Relaxed point defects in CuKLa2Mo4O16 (P1)

Each is one defect in a periodic cell, named by the atoms that it adds and removes. Nearby atoms may have rearranged, and its site needn't be the most stable one. Unless it was free, the lattice is the bulk crystal's, which may come from another functional.

K in place of one La atom (Cu3K4La5Mo12O48, charge -2), loosely relaxed in r2SCAN:
72
Lattice="-3.8564 -5.8604 7.6972 -3.888 5.8783 7.6955 -7.587 0.0207 -7.6177" pbc="T T T"
K -7.707 -0.001 -3.82
O -9.209 -2.119 -3.326
O -7.314 1.984 -2.17
La -9.515 3.001 -1.858
Mo -9.464 -2.969 -1.782
O -7.331 -1.071 -1.36
O -9.271 0.905 -0.392
O -9.836 -1.994 -0.341
Cu -3.28 0.85 -0.159
Mo -7.798 -0.05 0.021
Cu -11.314 0.73 -0.032
Mo -11.363 5.772 0.113
O -5.392 -1.992 0.412
O -6.471 1.031 0.4
O -9.935 -4.942 0.542
O -9.23 3.856 0.479
O -8.074 -1.033 1.465
O -3.42 2.093 1.482
O -11.688 4.676 1.489
O -7.243 -3.855 1.618
O -11.03 1.928 1.599
Mo -5.712 -2.915 1.882
La -5.81 2.964 1.897
La -9.58 -2.936 2.013
Mo -9.609 2.969 1.966
O -11.878 -3.762 2.241
O -8.159 2.025 2.287
O -3.27 -0.886 2.357
O -7.342 4.851 2.397
O -10.977 -0.97 2.618
O -5.917 -1.852 3.228
O -5.28 1.082 3.359
O -9.122 -4.872 3.503
O -12.854 1.049 3.537
O -9.909 3.867 3.472
Mo -3.799 0.139 3.716
Mo -7.735 5.84 3.837
K -7.66 -0.041 3.932
Mo -11.461 0.045 3.977
O -2.456 1.277 4.048
O -6.351 -4.869 4.169
O -10.076 1.088 4.346
O -5.503 3.814 4.309
O -9.163 -2.184 4.405
O -4.032 -0.78 5.16
O -8.033 4.813 5.264
O -11.826 -0.936 5.408
O -3.241 -4.028 5.632
O -7.28 1.989 5.575
K -5.651 -2.794 5.806
Mo -5.795 2.929 5.815
La -9.56 3.004 5.829
Mo -9.61 -3.079 5.87
O -4.315 1.957 6.126
O -8.299 -4.19 6.281
O -11.86 1.958 6.284
O -3.468 4.782 6.27
O -7.434 -0.929 6.439
O -9.903 -2.068 7.29
O -6.063 3.895 7.263
O -9.219 1.057 7.434
O -5.212 -5.061 7.465
Mo -7.736 0.074 7.806
Cu -11.302 0.705 7.761
O -6.259 1.056 8.114
O -5.467 -1.741 8.381
O -8.148 -0.965 9.188
La -5.817 2.944 9.629
Mo -5.79 -2.832 9.669
O -8.102 2.045 9.913
O -6.067 -1.925 11.178
K -7.784 0.053 11.607

La in place of one O atom (Cu3K3La7Mo12O47, charge +1), loosely relaxed in r2SCAN:
72
Lattice="-3.8564 -5.8604 7.6972 -3.888 5.8783 7.6955 -7.587 0.0207 -7.6177" pbc="T T T"
K -7.577 -0.079 -3.745
Mo -3.784 -0.02 -3.731
O -9.081 -2.199 -3.301
O -4.259 -0.958 -2.25
O -7.228 1.906 -2.09
La -9.503 2.971 -1.882
Mo -9.477 -3.029 -1.784
O -7.292 -1.103 -1.315
O -9.864 -2.002 -0.397
O -9.152 0.917 -0.356
Mo -7.667 -0.024 0.031
Cu -11.106 0.791 0.018
La -3.845 -0.082 0.075
Mo -11.39 5.772 0.111
O -5.227 -2.001 0.36
O -6.18 0.967 0.363
O -9.95 -4.938 0.466
O -9.26 3.883 0.52
O -7.87 -1.068 1.442
O -7.167 -3.785 1.506
O -11.759 4.733 1.505
O -11.075 1.959 1.647
O -3.637 1.734 1.73
La -9.508 -2.926 1.967
Mo -5.747 -2.753 2.004
Mo -9.601 2.944 1.965
La -5.941 2.912 2.068
O -8.151 1.935 2.168
O -11.685 -3.921 2.374
O -10.951 -0.957 2.443
O -7.274 4.923 2.508
O -12.896 0.953 3.481
O -9.768 3.844 3.479
O -8.953 -4.764 3.603
O -6.335 -2.176 3.603
Mo -3.846 0.219 3.622
O -5.397 1.134 3.593
Mo -11.474 -0.038 3.859
K -7.747 -0.019 3.917
O -2.369 1.236 4.034
O -10.151 1.063 4.298
O -6.242 -4.93 4.429
O -9.353 -2.063 4.438
O -5.583 3.804 4.438
O -4.009 -1.099 4.769
O -11.873 -1.045 5.259
O -3.368 -3.989 5.546
La -5.518 -2.882 5.702
O -7.33 1.951 5.675
La -9.652 2.884 5.848
Mo -9.64 -2.981 5.897
Mo -5.82 2.845 5.899
O -8.037 -3.845 6.311
O -7.151 -0.966 6.322
O -11.932 1.863 6.33
O -4.349 1.879 6.251
O -3.52 4.739 6.299
O -10.076 -1.973 7.274
O -9.262 0.871 7.319
O -5.288 -5.054 7.444
O -6.156 3.844 7.367
Mo -7.749 0.002 7.694
Cu -11.287 0.636 7.821
Cu -7.536 -2.745 7.866
O -6.429 1.035 8.231
O -5.567 -2.404 8.256
O -8.157 -1.126 9.044
La -5.788 2.86 9.728
Mo -5.754 -3.331 9.821
O -8.133 2.282 10.147
O -6.053 -2.104 11.072
K -7.729 -0.072 11.493

La in place of one O atom (Cu3K3La7Mo12O47, charge +3), loosely relaxed in r2SCAN:
72
Lattice="-3.8564 -5.8604 7.6972 -3.888 5.8783 7.6955 -7.587 0.0207 -7.6177" pbc="T T T"
K -7.582 -0.041 -3.676
Mo -3.835 -0.022 -3.742
O -8.959 -2.298 -3.194
O -4.291 -0.926 -2.229
O -7.242 2.006 -1.984
La -9.567 2.972 -1.804
Mo -9.442 -3.194 -1.745
O -7.232 -1.034 -1.245
O -9.823 -2.124 -0.407
O -9.194 0.918 -0.311
La -3.892 -0.012 0.035
Mo -7.694 0.003 0.091
Cu -11.2 0.771 0.096
O -10.145 -4.875 0.407
O -5.303 -1.966 0.483
O -6.213 0.981 0.486
O -9.293 3.921 0.544
O -7.12 -4.042 1.445
O -8.006 -1.073 1.445
O -11.881 4.831 1.546
O -11.068 2.002 1.691
O -3.405 1.68 1.758
La -9.516 -2.969 1.933
Mo -5.734 -3.026 1.885
Mo -9.582 2.969 1.993
La -5.925 2.954 2.102
O -8.126 1.973 2.197
O -11.773 -3.87 2.402
O -11.025 -0.983 2.372
O -7.292 4.866 2.554
O -6.189 -2.191 3.362
O -5.331 1.038 3.438
O -9.01 -4.812 3.527
O -12.885 0.922 3.534
O -9.787 3.867 3.504
Mo -3.802 0.198 3.73
Mo -11.457 -0.079 3.831
K -7.688 -0.029 3.887
O -2.348 1.148 4.153
O -10.125 1.01 4.294
O -6.322 -4.869 4.396
O -9.346 -2.047 4.384
O -5.576 3.791 4.448
O -4.047 -1.106 4.885
O -11.825 -1.151 5.202
O -3.401 -4.01 5.47
La -5.493 -2.873 5.654
O -7.257 1.968 5.674
La -9.68 2.872 5.798
Mo -9.74 -2.77 5.929
Mo -5.805 2.914 5.961
O -7.078 -0.889 6.302
O -4.346 1.923 6.27
O -3.624 4.716 6.337
O -8.197 -3.735 6.373
O -11.885 1.705 6.412
O -5.404 -4.988 7.346
O -10.203 -1.654 7.27
O -9.035 1.035 7.374
O -6.22 3.907 7.426
Cu -11.02 0.13 7.484
Mo -7.565 0.093 7.711
Mo -3.955 5.778 7.721
Cu -7.629 -2.58 7.771
O -5.569 -2.263 8.203
O -6.147 1.013 8.227
O -8.059 -1.105 9.004
Mo -5.744 -3.145 9.739
La -5.756 2.865 9.795
O -8.123 1.996 9.967
O -6.09 -2.069 11.065
K -7.773 -0.102 11.531

La in place of one O atom (Cu3K3La7Mo12O47, charge +2, atomic moments summing to 0.9 μB), loosely relaxed in r2SCAN:
72
Lattice="-3.8564 -5.8604 7.6972 -3.888 5.8783 7.6955 -7.587 0.0207 -7.6177" pbc="T T T"
K -7.566 -0.067 -3.749
Mo -3.801 -0.013 -3.744
O -9.1 -2.178 -3.291
O -4.257 -0.952 -2.252
O -7.226 1.923 -2.07
Mo -9.483 -3.03 -1.782
La -9.509 2.983 -1.848
O -7.279 -1.084 -1.31
O -9.871 -2.014 -0.393
O -9.143 0.912 -0.341
La -3.831 -0.055 0.041
Mo -7.656 -0.022 0.041
Cu -11.114 0.778 -0.008
Mo -11.443 5.771 0.111
O -5.265 -1.959 0.416
O -6.174 0.971 0.388
O -10.017 -4.942 0.465
O -9.277 3.882 0.532
O -7.918 -1.074 1.427
O -7.193 -3.896 1.497
O -11.816 4.75 1.513
O -11.069 1.94 1.64
O -3.503 1.702 1.751
La -9.522 -2.936 1.952
Mo -5.758 -2.881 1.95
Mo -9.6 2.927 1.972
La -5.944 2.946 2.059
O -8.133 1.942 2.174
O -11.708 -3.866 2.394
O -10.987 -0.982 2.477
O -7.283 4.916 2.51
O -6.241 -2.143 3.501
O -12.895 0.952 3.519
O -5.381 1.054 3.489
O -9.788 3.828 3.482
O -8.978 -4.775 3.591
Mo -3.838 0.221 3.71
Mo -11.477 -0.047 3.892
K -7.747 -0.028 3.9
O -2.343 1.165 4.054
O -10.143 1.052 4.309
O -6.268 -4.897 4.396
O -9.349 -2.064 4.444
O -5.578 3.782 4.43
O -4.044 -1.045 4.913
O -11.864 -1.045 5.305
O -3.378 -3.977 5.528
La -5.513 -2.863 5.68
O -7.299 1.948 5.666
La -9.652 2.877 5.832
Mo -9.655 -2.95 5.913
Mo -5.822 2.875 5.922
O -4.36 1.892 6.239
O -8.062 -3.842 6.319
O -7.157 -0.957 6.303
O -11.929 1.867 6.339
O -3.55 4.73 6.311
O -10.092 -1.926 7.285
O -9.198 0.913 7.348
O -5.316 -5.029 7.396
O -6.182 3.877 7.383
Mo -7.698 0.006 7.696
Cu -11.237 0.556 7.749
Cu -7.551 -2.756 7.841
O -5.56 -2.324 8.213
O -6.349 1.011 8.21
O -8.109 -1.154 9.03
La -5.778 2.831 9.748
Mo -5.734 -3.197 9.789
O -8.121 2.174 10.072
O -6.054 -2.073 11.116
K -7.749 -0.074 11.513

La in place of one O atom (Cu3K3La7Mo12O47, charge +4, atomic moments summing to 0.8 μB), loosely relaxed in r2SCAN:
72
Lattice="-3.8564 -5.8604 7.6972 -3.888 5.8783 7.6955 -7.587 0.0207 -7.6177" pbc="T T T"
Mo -3.841 -0.005 -3.806
K -7.541 -0.058 -3.653
O -9.055 -2.251 -3.247
O -4.343 -0.913 -2.308
O -7.197 2.016 -1.987
Mo -9.477 -3.161 -1.784
La -9.524 3.021 -1.735
O -7.186 -0.998 -1.205
O -9.835 -2.092 -0.446
O -9.131 0.977 -0.252
La -3.908 0.01 -0.134
Cu -11.159 0.772 0.021
Mo -7.642 0.043 0.132
O -10.192 -4.854 0.431
O -5.221 -1.929 0.512
O -6.143 1.001 0.556
O -9.316 3.932 0.578
O -7.135 -3.968 1.447
O -7.986 -1.04 1.466
O -11.935 4.849 1.549
O -11.047 1.947 1.669
Mo -5.688 -3.038 1.859
La -9.5 -2.933 1.899
O -3.13 1.033 1.981
Mo -9.572 2.931 1.999
La -5.957 3.04 2.113
O -8.086 1.983 2.225
O -11.022 -0.946 2.275
O -11.738 -3.809 2.543
O -7.347 4.893 2.473
O -6.047 -2.162 3.335
O -9.006 -4.785 3.496
O -12.867 0.917 3.501
O -9.839 3.822 3.493
O -5.228 1.265 3.62
Mo -11.419 -0.07 3.751
K -7.592 -0.022 3.895
Mo -3.785 0.278 3.913
O -9.323 -2.026 4.324
O -10.084 0.994 4.269
O -6.325 -4.861 4.358
O -2.307 1.015 4.512
O -5.675 3.898 4.454
O -4.196 -1.028 5.014
O -11.836 -1.204 5.057
O -3.43 -3.995 5.46
La -5.534 -2.919 5.651
O -7.27 1.968 5.68
La -9.687 2.866 5.784
Mo -9.731 -2.721 5.879
Mo -5.819 2.931 5.922
O -4.336 1.967 6.246
O -3.608 4.731 6.334
O -8.194 -3.693 6.372
O -7.163 -0.91 6.35
O -11.916 1.725 6.359
O -10.234 -1.592 7.193
O -5.416 -4.991 7.318
Cu -11.059 0.168 7.338
O -9.065 1.106 7.402
O -6.224 3.91 7.391
Cu -7.641 -2.503 7.738
Mo -7.606 0.141 7.729
Mo -3.971 5.775 7.718
O -6.125 0.983 8.186
O -5.727 -2.449 8.269
O -8.106 -1.077 9.007
La -5.701 2.809 9.736
Mo -5.785 -3.38 9.784
O -8.081 1.949 9.915
O -6.365 -2.352 11.056
K -7.722 -0.118 11.536

La in place of one K atom (Cu3K2La7Mo12O48, charge +2), loosely relaxed in r2SCAN:
72
Lattice="-3.8564 -5.8604 7.6972 -3.888 5.8783 7.6955 -7.587 0.0207 -7.6177" pbc="T T T"
O -7.981 -0.957 -6.079
La -7.63 0.014 -3.778
O -9.109 -1.943 -3.363
O -7.261 1.919 -2.218
Mo -9.497 -2.877 -1.86
La -9.491 3.045 -1.815
O -7.227 -0.949 -1.483
O -9.81 -1.909 -0.426
O -9.106 0.963 -0.308
Cu -3.512 0.737 -0.07
Mo -7.652 -0.023 0.022
Cu -11.137 0.781 0.017
O -10.129 -4.825 0.423
O -6.31 1.034 0.44
O -5.493 -2 0.468
O -9.277 3.943 0.562
O -7.982 -1.065 1.409
O -7.278 -3.933 1.61
O -3.375 1.903 1.567
O -11.032 2.014 1.613
La -9.592 -2.86 1.932
Mo -5.795 -2.938 1.937
Mo -9.602 3.019 2.016
La -5.785 2.976 1.954
O -8.125 2.121 2.328
O -11.858 -3.921 2.388
O -3.444 -0.963 2.451
O -11.03 -0.927 2.523
O -7.266 4.919 2.518
O -6.049 -2.009 3.415
O -9.202 -4.878 3.51
O -12.883 1.106 3.515
O -5.191 1.094 3.495
O -9.971 3.978 3.514
Mo -3.812 0.045 3.846
Mo -7.674 -5.803 3.887
K -7.683 0.017 3.885
Mo -11.481 0.087 3.907
O -6.325 -4.722 4.242
O -2.314 1.001 4.233
O -10.11 1.144 4.304
O -9.244 -2.105 4.371
O -5.436 3.791 4.352
O -4.197 -0.967 5.236
O -11.871 -0.922 5.314
O -8.019 4.93 5.297
O -3.402 -3.78 5.446
O -7.235 2.001 5.585
Mo -9.592 -3.017 5.832
La -5.703 -2.854 5.787
Mo -5.719 2.884 5.832
La -9.496 2.976 5.85
O -8.132 -3.984 6.212
O -4.229 1.904 6.151
O -11.959 2 6.243
O -7.281 -1.065 6.347
O -3.513 4.804 6.34
O -9.946 -2.046 7.247
O -5.334 -4.922 7.282
O -9.187 0.926 7.312
O -5.994 3.874 7.278
Cu -11.206 0.791 7.643
Mo -7.708 -0.026 7.715
Mo -3.932 5.832 7.711
O -6.312 0.996 8.099
O -5.386 -2.075 8.209
O -8.066 -1.07 9.099
Mo -5.772 -2.991 9.649
La -5.892 2.921 9.587
O -8.197 2.018 9.878
O -6.101 -2.048 11.101
K -7.742 0.018 11.562

La in place of one K atom (Cu3K2La7Mo12O48, charge +1, atomic moments summing to 0.9 μB), loosely relaxed in r2SCAN:
72
Lattice="-3.8564 -5.8604 7.6972 -3.888 5.8783 7.6955 -7.587 0.0207 -7.6177" pbc="T T T"
La -7.622 0.02 -3.793
O -9.108 -1.95 -3.374
O -7.259 1.925 -2.227
Mo -9.494 -2.882 -1.868
La -9.487 3.044 -1.813
O -7.239 -0.955 -1.495
O -9.797 -1.921 -0.429
O -9.109 0.958 -0.303
Mo -7.657 -0.039 0.027
Cu -11.141 0.809 0.022
Cu -3.51 0.778 -0.048
O -10.134 -4.824 0.413
O -6.31 1.028 0.419
O -5.523 -1.992 0.467
O -9.281 3.913 0.529
O -8.002 -1.063 1.432
O -7.28 -3.936 1.619
O -3.431 1.921 1.591
O -11.065 2.025 1.625
O -11.856 4.916 1.624
La -9.618 -2.866 1.928
Mo -5.8 -2.934 1.939
La -5.777 2.956 1.945
Mo -9.602 3.022 2.017
O -8.096 2.147 2.337
O -11.829 -3.894 2.42
O -3.452 -0.977 2.444
O -11.053 -0.921 2.516
O -7.266 4.922 2.522
O -6.05 -2.011 3.42
O -9.19 -4.875 3.523
O -12.896 1.11 3.539
O -5.212 1.075 3.51
O -9.974 3.971 3.541
Mo -3.819 0.037 3.839
Mo -7.665 -5.804 3.894
K -7.689 0.023 3.883
Mo -11.484 0.092 3.904
O -6.305 -4.729 4.245
O -2.32 0.987 4.224
O -10.103 1.144 4.288
O -5.44 3.787 4.344
O -9.24 -2.108 4.355
O -4.185 -0.982 5.233
O -11.847 -0.92 5.313
O -8.003 4.923 5.303
O -3.406 -3.778 5.441
O -7.236 2.007 5.603
Mo -9.586 -3.019 5.824
La -5.703 -2.859 5.817
Mo -5.714 2.888 5.83
La -9.505 2.986 5.83
O -4.233 1.898 6.141
O -8.114 -3.977 6.2
O -11.948 1.997 6.232
O -7.285 -1.053 6.339
O -3.507 4.806 6.313
O -9.939 -2.055 7.245
O -5.332 -4.923 7.302
O -9.189 0.936 7.308
O -5.964 3.883 7.28
Cu -11.203 0.812 7.644
Mo -7.703 -0.014 7.71
Mo -3.931 5.815 7.704
O -6.298 0.997 8.102
O -5.395 -2.115 8.177
O -8.071 -1.053 9.092
La -5.865 2.921 9.588
Mo -5.781 -2.99 9.663
O -8.196 2.026 9.864
O -6.116 -2.07 11.148
K -7.739 0.012 11.552

La in place of one Cu atom (Cu2K3La7Mo12O48, charge +2), loosely relaxed in r2SCAN:
72
Lattice="-3.8564 -5.8604 7.6972 -3.888 5.8783 7.6955 -7.587 0.0207 -7.6177" pbc="T T T"
K -7.616 0.022 -3.79
O -9.217 -2.037 -3.295
O -7.232 2.021 -2.108
La -9.578 2.93 -1.899
Mo -9.523 -2.896 -1.788
O -7.256 -1.015 -1.339
O -9.862 -1.914 -0.367
O -9.14 0.977 -0.342
Cu -3.489 0.743 -0.081
Mo -7.666 0.011 0.046
Cu -11.17 0.739 -0.013
O -6.283 1.054 0.422
O -9.96 -4.896 0.468
O -5.394 -1.956 0.485
O -9.155 3.949 0.46
O -8.002 -1.019 1.449
O -3.373 1.961 1.547
O -11.799 4.832 1.456
O -7.223 -3.886 1.554
O -11.004 2.004 1.568
Mo -5.736 -2.906 1.919
Mo -9.553 2.983 1.937
La -9.581 -2.832 1.985
La -5.709 2.892 1.991
O -11.855 -3.833 2.222
O -8.102 2.044 2.246
O -3.41 -0.981 2.438
O -11.066 -0.947 2.561
O -6.032 -2.007 3.409
O -9.846 3.875 3.427
O -9.014 -4.8 3.49
O -5.243 1.026 3.465
O -12.874 1.091 3.503
Mo -3.837 0.011 3.839
Mo -7.622 -5.81 3.871
K -7.695 0.018 3.898
Mo -11.516 0.06 3.937
O -2.461 1.069 4.216
O -6.274 -4.76 4.297
O -10.147 1.094 4.331
O -5.485 3.8 4.34
O -9.293 -2.051 4.419
O -4.203 -0.986 5.26
O -8.041 4.928 5.267
O -11.926 -0.882 5.44
O -3.405 -3.864 5.573
O -7.305 2.017 5.581
La -5.705 -2.839 5.805
Mo -5.794 2.907 5.84
La -9.558 3.051 5.841
Mo -9.607 -2.938 5.904
O -4.322 1.926 6.19
O -8.143 -3.899 6.27
O -7.318 -1.026 6.346
O -11.929 2.005 6.284
O -3.503 4.838 6.319
O -5.324 -4.908 7.318
O -9.985 -1.918 7.348
O -9.195 0.958 7.346
O -6.088 3.913 7.259
Mo -7.685 0.014 7.723
Mo -3.894 5.863 7.695
La -11.51 0.038 7.756
O -6.288 1.032 8.09
O -5.445 -1.964 8.158
O -8.045 -1.021 9.104
Mo -5.757 -2.921 9.6
La -5.838 2.982 9.601
O -8.161 2.03 9.899
O -11.077 -0.891 10.081
O -6.035 -2.003 11.095
K -7.729 0.016 11.566

La in place of one Mo atom (Cu3K3La7Mo11O48, charge -3), loosely relaxed in r2SCAN:
72
Lattice="-3.8564 -5.8604 7.6972 -3.888 5.8783 7.6955 -7.587 0.0207 -7.6177" pbc="T T T"
K -7.754 -0.047 -3.812
O -9.18 -2.122 -3.278
O -7.328 1.983 -2.177
La -9.549 2.936 -1.862
Mo -9.502 -2.95 -1.76
O -7.363 -1.059 -1.391
Cu -4.414 -0.026 -0.704
O -9.671 -1.975 -0.279
O -9.221 0.874 -0.284
O -5.057 -1.685 -0.051
Mo -7.78 -0.116 0.052
O -6.435 0.992 0.346
O -10.147 -4.845 0.459
O -9.259 3.777 0.453
O -11.859 4.816 1.44
O -7.859 -1.147 1.533
O -3.441 2.132 1.524
O -11.01 1.845 1.588
O -7.547 -4.095 1.861
Mo -9.586 2.858 1.922
La -5.759 2.977 1.929
La -9.595 -3.013 2.035
La -5.645 -2.674 1.954
O -11.993 -3.887 2.347
O -8.073 2.005 2.304
O -3.482 -1.199 2.628
O -10.987 -1.025 2.665
O -9.944 3.839 3.345
O -5.261 1.02 3.481
Mo -7.594 -5.57 3.579
O -12.857 1.011 3.551
O -9.236 -4.807 3.662
O -5.674 -1.64 3.979
Mo -4.037 -0.177 4.004
Mo -11.459 0.019 4.008
K -7.7 0.014 4.028
O -6.243 -4.535 4.157
O -2.643 0.932 4.242
O -5.364 3.854 4.195
O -10.08 1.075 4.366
O -9.136 -2.152 4.495
O -7.868 5.035 4.952
O -11.853 -0.993 5.399
O -7.188 2.127 5.546
O -3.466 -3.766 5.579
O -4.076 -0.788 5.746
La -9.446 3.132 5.74
Mo -5.7 3.074 5.754
Mo -9.598 -3.135 5.884
La -5.792 -2.716 5.943
O -11.972 1.863 6.204
O -4.256 2.109 6.177
O -3.479 4.859 6.238
O -8.132 -4.114 6.318
O -7.313 -0.836 6.576
O -6.009 4.084 7.154
O -5.3 -4.863 7.292
O -9.886 -2.138 7.297
O -9.142 1.136 7.328
Cu -4.077 0.322 7.381
Mo -3.961 5.838 7.653
Cu -11.12 1.106 7.781
Mo -7.637 0.276 7.951
O -5.924 0.951 7.995
O -5.306 -1.912 8.272
O -8.024 -0.956 9.175
O -7.755 1.772 9.514
La -5.752 2.848 9.584
Mo -5.812 -2.882 9.655
O -11.038 -0.873 10.004
O -6.095 -1.996 11.177
K -7.742 0.125 11.58

Cu in place of one O atom (Cu4K3La6Mo12O47, charge +1), loosely relaxed in r2SCAN:
72
Lattice="-3.8564 -5.8604 7.6972 -3.888 5.8783 7.6955 -7.587 0.0207 -7.6177" pbc="T T T"
K -7.671 0.025 -3.809
O -9.271 -2.033 -3.339
O -4.255 -0.796 -2.3
O -7.356 2.111 -2.227
La -9.576 3.063 -1.863
Mo -9.556 -2.902 -1.816
O -7.319 -1.036 -1.37
Cu -4.624 0.859 -1.235
O -9.848 -1.909 -0.387
O -9.158 0.971 -0.361
Mo -7.715 -0.022 0.029
Cu -11.155 0.785 -0.008
O -6.287 1.017 0.308
O -10.049 -4.792 0.417
O -5.4 -1.944 0.449
O -9.227 3.915 0.501
Cu -2.974 -0.03 0.58
O -11.796 4.859 1.446
O -7.193 -3.871 1.549
O -8 -1.031 1.453
O -3.368 1.994 1.523
O -11.009 1.987 1.632
La -9.583 -2.875 1.946
Mo -5.726 -2.883 1.908
La -5.731 2.95 1.919
Mo -9.536 2.98 1.957
O -11.913 -3.814 2.227
O -8.059 2.034 2.199
O -3.365 -0.878 2.314
O -7.19 4.888 2.539
O -10.995 -0.968 2.628
O -9.088 -4.876 3.324
O -5.972 -1.933 3.381
O -12.908 1.079 3.509
O -5.253 1.059 3.453
O -9.787 3.906 3.456
Mo -7.68 -5.788 3.846
Mo -3.859 0.034 3.81
K -7.707 0.034 3.904
Mo -11.497 0.091 3.956
O -6.348 -4.676 4.224
O -10.118 1.142 4.331
O -2.529 1.097 4.258
O -9.031 -2.22 4.398
O -5.471 3.831 4.386
O -4.218 -0.973 5.22
O -11.87 -0.872 5.39
O -3.474 -3.83 5.548
O -7.306 2.086 5.564
La -5.717 -2.819 5.789
La -9.586 3.021 5.828
Mo -9.688 -2.95 5.856
Mo -5.813 2.981 5.888
O -11.979 1.99 6.218
O -7.281 -1.028 6.336
O -4.354 2 6.263
O -3.513 4.882 6.291
O -5.358 -4.896 7.295
O -9.825 -1.975 7.313
O -9.179 0.951 7.325
O -6.166 4.013 7.311
Cu -11.203 0.794 7.62
Mo -3.854 -5.838 7.683
Mo -7.703 -0.004 7.719
O -5.408 -1.923 8.137
O -6.324 1.052 8.077
O -8.013 -1.041 9.123
Mo -5.781 -2.862 9.581
La -5.79 2.915 9.62
O -8.132 2.071 9.892
O -6.068 -1.975 11.095
K -7.779 0.047 11.547

Cu in place of one O atom (Cu4K3La6Mo12O47, charge +3), loosely relaxed in r2SCAN:
72
Lattice="-3.8564 -5.8604 7.6972 -3.888 5.8783 7.6955 -7.587 0.0207 -7.6177" pbc="T T T"
K -7.661 0.051 -3.826
O -9.285 -2.021 -3.404
O -4.313 -0.815 -2.231
O -7.415 2.121 -2.105
Mo -9.587 -2.882 -1.883
La -9.833 2.944 -1.829
O -7.384 -1.081 -1.387
Cu -4.91 0.014 -0.649
O -9.864 -1.932 -0.415
O -9.166 0.921 -0.315
Mo -7.709 -0.052 0.022
Cu -11.17 0.503 0.082
O -10.044 -4.774 0.398
O -5.404 -1.958 0.373
O -6.213 0.926 0.387
O -9.145 3.874 0.416
Cu -2.816 0.24 0.761
O -7.99 -1.088 1.428
O -11.723 4.856 1.408
O -11.005 2 1.544
O -7.146 -3.875 1.676
O -3.271 2.259 1.655
La -9.524 -2.943 1.895
Mo -5.692 -2.824 1.905
Mo -9.514 2.96 1.881
La -5.706 2.936 1.988
O -3.355 -0.842 2.241
O -8.049 2.01 2.163
O -11.875 -3.673 2.262
O -11.011 -0.877 2.447
O -7.026 4.903 2.732
O -9.1 -4.91 3.332
O -5.888 -1.875 3.381
O -12.947 1.048 3.408
O -9.75 3.887 3.384
O -5.244 0.997 3.456
K -7.726 -0.007 3.844
Mo -3.841 -0.005 3.793
Mo -11.574 0.057 3.811
Mo -7.707 -5.776 3.946
O -10.222 1.091 4.168
O -2.533 1.099 4.21
O -9.127 -2.306 4.411
O -6.509 -4.589 4.473
O -5.236 3.602 4.458
O -4.129 -1.004 5.223
O -3.493 -3.813 5.493
O -11.553 -0.981 5.467
O -7.383 2.068 5.456
Mo -10.275 -2.322 5.723
La -9.623 2.974 5.72
La -5.679 -2.725 5.849
Mo -5.807 2.769 5.899
O -12.043 1.921 6.069
O -7.268 -0.964 6.307
O -4.35 1.77 6.33
O -9.291 0.892 7.222
O -6.049 3.915 7.221
O -5.358 -4.833 7.317
O -9.549 -2.275 7.293
Mo -3.851 -5.816 7.656
Mo -7.754 0.059 7.668
Cu -11.328 1.121 7.675
O -6.428 1.209 7.95
O -5.325 -1.73 8.169
O -8.008 -0.942 9.098
La -5.779 2.982 9.537
Mo -5.672 -2.622 9.652
O -8.131 2.105 9.871
O -5.808 -1.722 11.22
K -7.933 0.072 11.544
O -7.315 -0.915 13.949

Cu in place of one O atom (Cu4K3La6Mo12O47, charge -1), loosely relaxed in r2SCAN:
72
Lattice="-3.8564 -5.8604 7.6972 -3.888 5.8783 7.6955 -7.587 0.0207 -7.6177" pbc="T T T"
K -7.664 0.065 -3.752
O -9.125 -2.087 -3.285
O -7.359 2.164 -2.148
Mo -9.48 -2.929 -1.783
La -9.434 3.021 -1.794
Cu -5.079 0.381 -1.53
O -7.175 -1 -1.356
O -9.693 -1.885 -0.365
O -9.286 0.89 -0.302
Cu -3.714 1.732 -0.261
Cu -11.317 0.736 -0.051
Mo -7.864 -0.156 0.086
O -10.109 -4.77 0.409
O -5.352 -2.034 0.435
O -6.543 0.939 0.484
O -9.263 3.871 0.561
O -7.155 -3.98 1.526
O -7.943 -1.244 1.522
O -11.92 4.942 1.457
O -11.112 1.948 1.582
O -3.34 2.095 1.616
Mo -5.734 -2.936 1.896
La -5.79 2.887 1.898
La -9.531 -2.978 2.044
Mo -9.632 2.907 1.986
O -11.879 -3.808 2.266
O -8.155 2.007 2.336
O -3.351 -0.98 2.548
O -10.959 -1.062 2.734
O -9.062 -5.052 3.243
O -5.943 -1.995 3.391
O -5.272 1.011 3.444
O -9.964 3.849 3.441
O -12.907 1.055 3.492
K -7.738 -0.078 3.901
Mo -3.833 0.069 3.88
Mo -11.525 0.057 3.989
O -6.34 -4.751 4.221
O -2.482 1.155 4.231
O -10.134 1.117 4.293
O -5.496 3.813 4.323
O -8.846 -2.494 4.411
O -8.079 4.792 5.194
O -4.163 -0.91 5.337
O -3.42 -3.802 5.533
O -11.86 -0.782 5.509
O -7.315 1.976 5.523
La -5.664 -2.79 5.723
La -9.593 2.944 5.814
Mo -5.814 2.893 5.802
Mo -9.508 -3.049 5.98
O -4.348 1.918 6.121
O -11.929 1.933 6.273
O -3.543 4.897 6.332
O -7.288 -1.061 6.367
O -5.38 -4.781 7.246
O -9.173 0.92 7.319
O -6.099 3.851 7.251
O -9.917 -2.051 7.424
Cu -11.19 0.576 7.611
Mo -3.951 -5.788 7.676
Mo -7.686 -0.012 7.74
O -6.287 1.034 8.075
O -5.341 -1.872 8.2
O -7.992 -1.03 9.147
La -5.832 2.983 9.592
Mo -5.709 -2.802 9.65
O -8.138 2.017 9.886
O -10.99 -0.992 10.084
O -5.954 -1.897 11.166
Mo -11.504 -0.014 11.461
K -7.759 0.021 11.585
